Relaxed structures: I4/mmm WSi2(001) on Ia-3 Lu2O3(100)

10 cells of WSi2(001) on 1 of Lu2O3(100), with [3-10] along [001]; the film is strained by +1.1% and +1.1% in the plane and −0.2% along its normal. The learned potential PET-MAD placed the film on the substrate, for up to three pairs of terminations. DFT then relaxed up to 6 Å on each side of the interface, with the rest of the substrate held and the rest of the film rigid, and the same atoms of each slab alone.

The slab of Ia-3 Lu2O3(100) alone (64 Lu and 96 O atoms), relaxed in r2SCAN+rVV10:
160
Lattice="10.2395 0 0 0 10.2395 0 0 0 35.84" pbc="T T F"
O 6.517 3.846 6.521
O 8.832 6.405 6.518
Lu 7.676 5.127 7.661
Lu 5.659 2.553 7.754
Lu 9.704 7.688 7.757
Lu 2.559 0.004 8.147
O 3.798 1.747 8.542
O 1.325 8.504 8.542
O 6.686 1.093 8.83
O 9.054 3.707 8.814
O 6.299 6.54 8.811
O 8.674 9.147 8.828
O 1.27 1.055 9.321
O 3.849 9.192 9.322
O 6.228 3.75 9.36
O 9.127 6.491 9.358
Lu 7.818 2.479 10.053
Lu 7.538 7.766 10.051
Lu 5.226 0.359 10.163
Lu 2.593 2.447 10.248
Lu 2.527 7.798 10.248
Lu 10.132 9.886 10.163
Lu 9.99 4.841 10.279
Lu 5.369 5.402 10.279
O 9.189 1.201 11.244
O 3.978 3.891 11.199
O 1.143 6.353 11.198
O 6.17 9.043 11.245
O 3.575 1.12 11.527
O 1.203 3.571 11.495
O 3.92 6.671 11.494
O 1.545 9.122 11.527
O 8.62 3.979 11.609
O 6.742 6.266 11.607
O 6.389 1.565 11.675
O 8.974 8.679 11.674
Lu 2.561 5.123 12.386
Lu 7.679 0.001 12.456
Lu 4.814 2.562 12.765
Lu 9.9 2.554 12.774
Lu 0.304 7.681 12.766
Lu 5.458 7.688 12.773
Lu 2.559 0 13.12
Lu 7.678 5.121 13.161
O 1.23 1.562 13.908
O 6.349 3.558 13.908
O 9.01 6.682 13.908
O 3.89 8.678 13.908
O 8.678 1.11 14.029
O 3.558 4.01 14.029
O 1.562 6.229 14.029
O 6.682 9.13 14.029
O 4.01 1.23 14.361
O 9.13 3.89 14.361
O 6.229 6.349 14.361
O 1.11 9.01 14.361
Lu 0 0.339 15.359
Lu 2.56 2.56 15.359
Lu 7.68 2.56 15.359
Lu 5.12 4.78 15.359
Lu 0 5.459 15.359
Lu 2.56 7.68 15.359
Lu 7.68 7.68 15.359
Lu 5.12 9.9 15.359
O 6.229 1.23 16.357
O 1.11 3.89 16.357
O 4.01 6.349 16.357
O 9.13 9.01 16.357
O 1.562 1.11 16.689
O 6.682 4.01 16.689
O 8.678 6.229 16.689
O 3.558 9.13 16.689
O 9.01 1.562 16.809
O 3.89 3.558 16.809
O 1.23 6.682 16.809
O 6.349 8.678 16.809
Lu 7.68 0 17.579
Lu 2.56 5.12 17.579
Lu 0.339 2.56 17.919
Lu 5.459 2.56 17.919
Lu 4.78 7.68 17.919
Lu 9.9 7.68 17.919
Lu 2.56 0 18.258
Lu 7.68 5.12 18.258
O 3.89 1.562 19.028
O 9.01 3.558 19.028
O 6.349 6.682 19.028
O 1.23 8.678 19.028
O 6.682 1.11 19.148
O 1.562 4.01 19.148
O 3.558 6.229 19.148
O 8.678 9.13 19.148
O 1.11 1.23 19.48
O 6.229 3.89 19.48
O 9.13 6.349 19.48
O 4.01 9.01 19.48
Lu 5.12 0.339 20.478
Lu 2.56 2.56 20.478
Lu 7.68 2.56 20.478
Lu 0 4.78 20.478
Lu 5.12 5.459 20.478
Lu 2.56 7.68 20.478
Lu 7.68 7.68 20.478
Lu 0 9.9 20.478
O 9.13 1.23 21.476
O 4.01 3.89 21.476
O 1.11 6.349 21.476
O 6.229 9.01 21.476
O 3.558 1.11 21.808
O 8.678 4.01 21.808
O 6.682 6.229 21.808
O 1.562 9.13 21.808
O 6.349 1.562 21.929
O 1.23 3.558 21.929
O 3.89 6.682 21.929
O 9.01 8.678 21.929
Lu 2.56 5.12 22.65
Lu 7.679 0 22.683
Lu 4.772 2.547 23.047
Lu 9.928 2.565 23.046
Lu 0.348 7.692 23.047
Lu 5.431 7.674 23.046
Lu 2.56 0 23.369
Lu 7.679 5.119 23.443
O 1.255 1.557 24.126
O 3.865 8.682 24.126
O 3.499 3.971 24.192
O 1.621 6.268 24.192
O 8.695 1.119 24.258
O 6.317 3.575 24.317
O 9.042 6.663 24.316
O 6.663 9.12 24.258
O 4.051 1.201 24.567
O 9.087 3.883 24.614
O 6.272 6.356 24.614
O 1.068 9.038 24.567
Lu 7.718 2.421 25.526
Lu 4.86 4.833 25.509
Lu 0.259 5.406 25.509
Lu 7.641 7.817 25.525
Lu 0.101 0.362 25.61
Lu 5.018 9.877 25.61
Lu 2.675 2.488 25.72
Lu 2.444 7.751 25.72
O 6.42 1.014 26.434
O 1.105 3.759 26.429
O 4.014 6.479 26.429
O 8.94 9.223 26.433
O 1.542 1.125 26.931
O 3.92 3.7 26.947
O 1.199 6.539 26.947
O 3.579 9.114 26.931
O 8.914 1.729 27.216
O 6.448 8.507 27.218
Lu 7.68 10.238 27.63
Lu 0.531 2.559 28.023
Lu 4.59 7.679 28.023
Lu 2.559 5.12 28.074
O 1.418 3.856 29.218
O 3.701 6.383 29.218

The strained slab of I4/mmm WSi2(001) alone (60 Si and 30 W atoms), relaxed in r2SCAN+rVV10:
90
Lattice="10.2395 0 0 0 10.2395 0 0 0 24" pbc="T T F"
Si 9.214 0.502 6.94
Si 2.046 1.526 6.94
Si 5.118 2.55 6.94
Si 8.19 3.574 6.94
Si 1.022 4.598 6.94
Si 4.094 5.622 6.94
Si 7.166 6.646 6.94
Si 10.238 7.67 6.94
Si 3.07 8.694 6.94
Si 6.142 9.718 6.94
W 4.094 0.502 8.139
W 7.166 1.526 8.139
W 10.238 2.55 8.139
W 3.07 3.574 8.139
W 6.142 4.598 8.139
W 9.214 5.622 8.139
W 2.046 6.646 8.139
W 5.118 7.67 8.139
W 8.19 8.694 8.139
W 1.022 9.718 8.139
Si 9.214 0.502 9.42
Si 2.046 1.526 9.42
Si 5.118 2.55 9.42
Si 8.19 3.574 9.42
Si 1.022 4.598 9.42
Si 4.094 5.622 9.42
Si 7.166 6.646 9.42
Si 10.238 7.67 9.42
Si 3.07 8.694 9.42
Si 6.142 9.718 9.42
Si 4.094 0.503 10.707
Si 7.166 1.527 10.707
Si 10.238 2.551 10.707
Si 3.07 3.575 10.707
Si 6.142 4.599 10.707
Si 9.214 5.623 10.707
Si 2.046 6.647 10.707
Si 5.118 7.671 10.707
Si 8.19 8.695 10.707
Si 1.022 9.719 10.707
W 9.214 0.503 12.001
W 2.046 1.527 12.001
W 5.118 2.551 12.001
W 8.19 3.575 12.001
W 1.022 4.599 12.001
W 4.094 5.623 12.001
W 7.166 6.647 12.001
W 10.238 7.671 12.001
W 3.07 8.695 12.001
W 6.142 9.719 12.001
Si 4.094 0.502 13.28
Si 7.166 1.526 13.28
Si 10.238 2.55 13.28
Si 3.07 3.574 13.28
Si 6.142 4.598 13.28
Si 9.214 5.622 13.28
Si 2.046 6.646 13.28
Si 5.118 7.67 13.28
Si 8.19 8.694 13.28
Si 1.022 9.718 13.28
Si 9.216 0.502 14.578
Si 2.048 1.526 14.578
Si 5.12 2.55 14.578
Si 8.191 3.574 14.578
Si 1.024 4.598 14.578
Si 4.096 5.622 14.578
Si 7.168 6.645 14.578
Si 0 7.669 14.578
Si 3.072 8.693 14.578
Si 6.144 9.717 14.578
W 4.095 0.503 15.833
W 7.167 1.527 15.833
W -0.001 2.551 15.833
W 3.071 3.575 15.833
W 6.143 4.598 15.833
W 9.215 5.622 15.833
W 2.047 6.646 15.833
W 5.119 7.67 15.833
W 8.191 8.694 15.833
W 1.023 9.718 15.833
Si 9.217 0.502 17.082
Si 2.049 1.526 17.082
Si 5.121 2.55 17.082
Si 8.193 3.574 17.082
Si 1.025 4.597 17.082
Si 4.097 5.621 17.082
Si 7.169 6.645 17.082
Si 0.001 7.669 17.082
Si 3.073 8.693 17.082
Si 6.145 9.717 17.082

The interface (64 Lu, 96 O, 60 Si and 30 W atoms), relaxed in r2SCAN+rVV10:
250
Lattice="10.2395 0 0 0 10.2395 0 0 0 48" pbc="T T F"
O 8.641 6.395 7.023
Lu 4.771 7.437 8.229
Lu 9.754 7.615 8.23
Lu 7.916 5.096 8.48
Lu 2.535 0.127 8.566
O 1.357 8.552 8.961
O 3.85 1.578 9.2
O 9.248 3.618 9.238
O 6.37 6.756 9.18
O 3.634 6.191 9.287
O 4.071 9.027 9.324
O 8.786 9.011 9.314
O 6.956 0.855 9.451
O 6.459 3.995 9.668
O 1.242 1.13 9.76
O 9.104 6.34 9.795
Lu 7.758 2.461 10.413
Lu 5.287 0.431 10.454
Lu 5.215 5.334 10.642
Lu 2.547 7.615 10.628
Lu 10.178 9.929 10.633
Lu 2.668 2.428 10.725
Lu 7.63 7.798 10.668
Lu 10.121 4.731 10.779
O 1.131 6.339 11.634
O 9.194 1.216 11.718
O 4.031 3.875 11.686
O 6.14 9.032 11.681
O 1.57 9.105 11.941
O 3.576 1.097 12.017
O 1.256 3.55 12.012
O 6.685 6.244 12.001
O 6.373 1.624 12.088
O 8.688 4.011 12.062
O 3.877 6.683 12.104
O 8.98 8.693 12.153
Lu 7.64 0.053 12.883
Lu 2.584 5.116 12.894
Lu 4.822 2.536 13.234
Lu 9.899 2.548 13.242
Lu 0.331 7.689 13.226
Lu 5.445 7.681 13.224
Lu 7.667 5.125 13.581
Lu 2.564 10.225 13.561
O 1.23 1.562 14.367
O 6.349 3.558 14.367
O 9.01 6.682 14.367
O 3.89 8.678 14.367
O 8.678 1.11 14.487
O 3.558 4.01 14.487
O 1.562 6.229 14.487
O 6.682 9.13 14.487
O 4.01 1.23 14.819
O 9.13 3.89 14.819
O 6.229 6.349 14.819
O 1.11 9.01 14.819
Lu 0 0.339 15.817
Lu 2.56 2.56 15.817
Lu 7.68 2.56 15.817
Lu 5.12 4.78 15.817
Lu 0 5.459 15.817
Lu 2.56 7.68 15.817
Lu 7.68 7.68 15.817
Lu 5.12 9.9 15.817
O 6.229 1.23 16.815
O 1.11 3.89 16.815
O 4.01 6.349 16.815
O 9.13 9.01 16.815
O 1.562 1.11 17.147
O 6.682 4.01 17.147
O 8.678 6.229 17.147
O 3.558 9.13 17.147
O 9.01 1.562 17.267
O 3.89 3.558 17.267
O 1.23 6.682 17.267
O 6.349 8.678 17.267
Lu 7.68 0 18.037
Lu 2.56 5.12 18.037
Lu 0.339 2.56 18.377
Lu 5.459 2.56 18.377
Lu 4.78 7.68 18.377
Lu 9.9 7.68 18.377
Lu 2.56 0 18.716
Lu 7.68 5.12 18.716
O 3.89 1.562 19.486
O 9.01 3.558 19.486
O 6.349 6.682 19.486
O 1.23 8.678 19.486
O 6.682 1.11 19.607
O 1.562 4.01 19.607
O 3.558 6.229 19.607
O 8.678 9.13 19.607
O 1.11 1.23 19.939
O 6.229 3.89 19.939
O 9.13 6.349 19.939
O 4.01 9.01 19.939
Lu 5.12 0.339 20.937
Lu 2.56 2.56 20.937
Lu 7.68 2.56 20.937
Lu 0 4.78 20.937
Lu 5.12 5.459 20.937
Lu 2.56 7.68 20.937
Lu 7.68 7.68 20.937
Lu 0 9.9 20.937
O 9.13 1.23 21.934
O 4.01 3.89 21.934
O 1.11 6.349 21.934
O 6.229 9.01 21.934
O 3.558 1.11 22.267
O 8.678 4.01 22.267
O 6.682 6.229 22.267
O 1.562 9.13 22.267
O 6.349 1.562 22.387
O 1.23 3.558 22.387
O 3.89 6.682 22.387
O 9.01 8.678 22.387
Lu 7.664 0.002 23.148
Lu 2.569 5.117 23.149
Lu 4.773 2.551 23.484
Lu 9.902 2.556 23.49
Lu 0.344 7.691 23.495
Lu 5.42 7.702 23.511
Lu 7.667 5.145 23.845
Lu 2.595 10.189 23.846
O 1.248 1.526 24.546
O 6.329 3.598 24.555
O 8.653 1.132 24.704
O 3.544 3.971 24.713
O 1.551 6.236 24.662
O 8.989 6.699 24.749
O 3.877 8.639 24.672
O 6.658 9.145 24.726
O 4.085 1.201 25.047
O 6.217 6.376 25.049
O 1.075 9.007 25.014
O 9.094 3.891 25.082
Lu 0.128 5.488 25.921
Lu 10.226 0.284 25.996
Lu 2.605 2.44 26.007
Lu 7.612 2.576 25.973
Lu 5.053 4.868 26.016
Lu 7.565 7.832 26.027
Lu 2.499 7.804 26.277
Lu 4.984 9.83 26.264
O 1.18 3.88 26.868
O 3.771 6.215 26.952
O 8.97 9.13 26.97
O 1.41 1.192 27.304
O 6.207 1.215 27.267
O 6.613 4.029 27.315
O 3.363 9.318 27.35
O 1.069 6.586 27.447
O 8.87 1.642 27.474
O 3.836 3.48 27.536
O 6.398 8.712 27.547
Lu 2.427 5.152 28.107
Lu 7.701 10.155 28.215
Lu 0.291 2.505 28.254
Lu 5.519 2.777 28.434
O 0.892 4.197 29.442
Si 9.934 0.958 30.819
Si 6.957 1.963 30.889
Si 3.812 3.041 30.919
Si 7.936 5.032 30.938
Si 4.832 6.045 30.866
Si 1.79 7.118 30.897
Si 8.967 8.161 30.866
Si 5.887 9.165 30.888
Si 2.795 10.175 30.897
Si 0.78 4.077 31.025
W 4.854 0.97 32.133
W 1.776 1.99 32.143
W 5.875 4.026 32.132
W 2.812 5.096 32.147
W 6.897 7.092 32.111
W 3.855 8.147 32.125
W 0.771 9.155 32.118
W 7.936 10.169 32.098
W 8.96 3.022 32.153
W 9.968 6.094 32.171
Si 9.974 0.966 33.378
Si 6.892 1.984 33.39
Si 3.825 3.012 33.401
Si 7.92 5.055 33.414
Si 4.877 6.085 33.388
Si 1.781 7.125 33.403
Si 8.943 8.147 33.386
Si 5.88 9.164 33.391
Si 2.821 10.172 33.398
Si 0.761 4.046 33.465
Si 4.856 0.968 34.694
Si 1.783 1.986 34.7
Si 8.947 3.008 34.704
Si 5.877 4.036 34.697
Si 2.816 5.07 34.706
Si 9.972 6.094 34.705
Si 6.905 7.114 34.691
Si 3.838 8.133 34.692
Si 0.758 9.166 34.694
Si 7.93 10.187 34.695
W 9.976 0.968 35.993
W 6.905 1.992 35.993
W 3.833 3.016 35.993
W 0.761 4.04 35.993
W 7.929 5.064 35.993
W 4.857 6.088 35.993
W 1.785 7.112 35.993
W 8.953 8.136 35.993
W 5.881 9.16 35.993
W 2.809 10.184 35.993
Si 4.857 0.97 37.273
Si 1.785 1.994 37.273
Si 8.953 3.017 37.273
Si 5.881 4.041 37.273
Si 2.809 5.065 37.273
Si 9.977 6.089 37.273
Si 6.905 7.113 37.273
Si 3.833 8.137 37.273
Si 0.761 9.161 37.273
Si 7.929 10.185 37.273
Si 9.978 0.97 38.571
Si 6.907 1.994 38.571
Si 3.835 3.018 38.571
Si 0.763 4.042 38.571
Si 7.931 5.066 38.571
Si 4.859 6.09 38.571
Si 1.787 7.114 38.571
Si 8.954 8.138 38.571
Si 5.883 9.162 38.571
Si 2.811 10.186 38.571
W 4.858 0.969 39.826
W 1.786 1.993 39.826
W 8.954 3.017 39.826
W 5.882 4.041 39.826
W 2.81 5.065 39.826
W 9.978 6.089 39.826
W 6.906 7.113 39.826
W 3.834 8.137 39.826
W 0.762 9.161 39.826
W 7.93 10.185 39.826
Si 9.98 0.97 41.075
Si 6.908 1.994 41.075
Si 3.836 3.018 41.075
Si 0.764 4.042 41.075
Si 7.932 5.066 41.075
Si 4.86 6.09 41.075
Si 1.788 7.114 41.075
Si 8.956 8.138 41.075
Si 5.884 9.162 41.075
Si 2.812 10.186 41.075

The slab of Ia-3 Lu2O3(100) alone (64 Lu and 96 O atoms), relaxed in r2SCAN+rVV10:
160
Lattice="10.2395 0 0 0 10.2395 0 0 0 35.84" pbc="T T F"
O 8.641 6.395 6.564
Lu 4.771 7.437 7.77
Lu 9.754 7.615 7.771
Lu 7.916 5.096 8.02
Lu 2.535 0.127 8.106
O 1.357 8.552 8.502
O 3.85 1.578 8.74
O 6.37 6.756 8.72
O 9.248 3.618 8.779
O 3.634 6.191 8.828
O 4.071 9.027 8.864
O 8.786 9.011 8.854
O 6.956 0.855 8.992
O 6.459 3.995 9.209
O 1.242 1.13 9.301
O 9.104 6.34 9.336
Lu 5.287 0.431 9.995
Lu 7.758 2.461 9.954
Lu 5.215 5.334 10.183
Lu 2.547 7.615 10.169
Lu 7.63 7.798 10.209
Lu 10.178 9.929 10.174
Lu 2.668 2.428 10.265
Lu 10.121 4.731 10.32
O 4.031 3.875 11.227
O 1.131 6.339 11.175
O 6.14 9.032 11.222
O 9.194 1.216 11.259
O 6.685 6.244 11.542
O 1.57 9.105 11.482
O 3.576 1.097 11.557
O 6.373 1.624 11.629
O 1.256 3.55 11.552
O 8.688 4.011 11.603
O 3.877 6.683 11.644
O 8.98 8.693 11.693
Lu 7.64 0.053 12.423
Lu 2.584 5.116 12.434
Lu 4.822 2.536 12.775
Lu 9.899 2.548 12.782
Lu 0.331 7.689 12.766
Lu 5.445 7.681 12.765
Lu 7.667 5.125 13.121
Lu 2.564 10.225 13.102
O 1.23 1.562 13.907
O 6.349 3.558 13.907
O 9.01 6.682 13.907
O 3.89 8.678 13.907
O 8.678 1.11 14.027
O 3.558 4.01 14.027
O 1.562 6.229 14.027
O 6.682 9.13 14.027
O 4.01 1.23 14.36
O 9.13 3.89 14.36
O 6.229 6.349 14.36
O 1.11 9.01 14.36
Lu 0 0.339 15.358
Lu 2.56 2.56 15.358
Lu 7.68 2.56 15.358
Lu 5.12 4.78 15.358
Lu 0 5.459 15.358
Lu 2.56 7.68 15.358
Lu 7.68 7.68 15.358
Lu 5.12 9.9 15.358
O 6.229 1.23 16.355
O 1.11 3.89 16.355
O 4.01 6.349 16.355
O 9.13 9.01 16.355
O 1.562 1.11 16.688
O 6.682 4.01 16.688
O 8.678 6.229 16.688
O 3.558 9.13 16.688
O 9.01 1.562 16.808
O 3.89 3.558 16.808
O 1.23 6.682 16.808
O 6.349 8.678 16.808
Lu 7.68 0 17.578
Lu 2.56 5.12 17.578
Lu 0.339 2.56 17.917
Lu 5.459 2.56 17.917
Lu 4.78 7.68 17.917
Lu 9.9 7.68 17.917
Lu 2.56 0 18.257
Lu 7.68 5.12 18.257
O 3.89 1.562 19.027
O 9.01 3.558 19.027
O 6.349 6.682 19.027
O 1.23 8.678 19.027
O 6.682 1.11 19.147
O 1.562 4.01 19.147
O 3.558 6.229 19.147
O 8.678 9.13 19.147
O 1.11 1.23 19.479
O 6.229 3.89 19.479
O 9.13 6.349 19.479
O 4.01 9.01 19.479
Lu 5.12 0.339 20.477
Lu 2.56 2.56 20.477
Lu 7.68 2.56 20.477
Lu 0 4.78 20.477
Lu 5.12 5.459 20.477
Lu 2.56 7.68 20.477
Lu 7.68 7.68 20.477
Lu 0 9.9 20.477
O 9.13 1.23 21.475
O 4.01 3.89 21.475
O 1.11 6.349 21.475
O 6.229 9.01 21.475
O 3.558 1.11 21.807
O 8.678 4.01 21.807
O 6.682 6.229 21.807
O 1.562 9.13 21.807
O 6.349 1.562 21.928
O 1.23 3.558 21.928
O 3.89 6.682 21.928
O 9.01 8.678 21.928
Lu 7.671 0.013 22.7
Lu 2.571 5.12 22.682
Lu 4.786 2.555 23.039
Lu 9.9 2.56 23.033
Lu 0.349 7.697 23.032
Lu 5.421 7.697 23.032
Lu 7.659 5.13 23.388
Lu 2.601 10.186 23.383
O 1.248 1.532 24.089
O 6.355 3.567 24.164
O 1.566 6.246 24.196
O 3.878 8.629 24.173
O 6.659 9.14 24.236
O 8.662 1.15 24.319
O 3.547 3.987 24.253
O 8.99 6.687 24.265
O 4.071 1.214 24.581
O 9.105 3.902 24.626
O 6.214 6.365 24.585
O 1.075 9.017 24.555
Lu 2.588 2.456 25.546
Lu 0.142 5.502 25.454
Lu 7.564 7.824 25.512
Lu 0.068 0.311 25.561
Lu 7.69 2.623 25.598
Lu 5.023 4.882 25.583
Lu 2.511 7.767 25.82
Lu 4.958 9.819 25.757
O 1.147 3.896 26.443
O 8.967 9.171 26.444
O 3.774 6.199 26.559
O 6.191 1.219 26.821
O 3.337 9.339 26.793
O 1.42 1.242 26.881
O 6.58 4.025 26.939
O 3.865 3.451 27.044
O 1.024 6.593 26.992
O 6.403 8.703 27.029
O 8.834 1.742 27.326
Lu 7.702 10.136 27.639
Lu 2.339 5.124 27.735
Lu 5.465 2.757 27.938
Lu 0.471 2.62 27.978
O 1.577 3.841 29.178
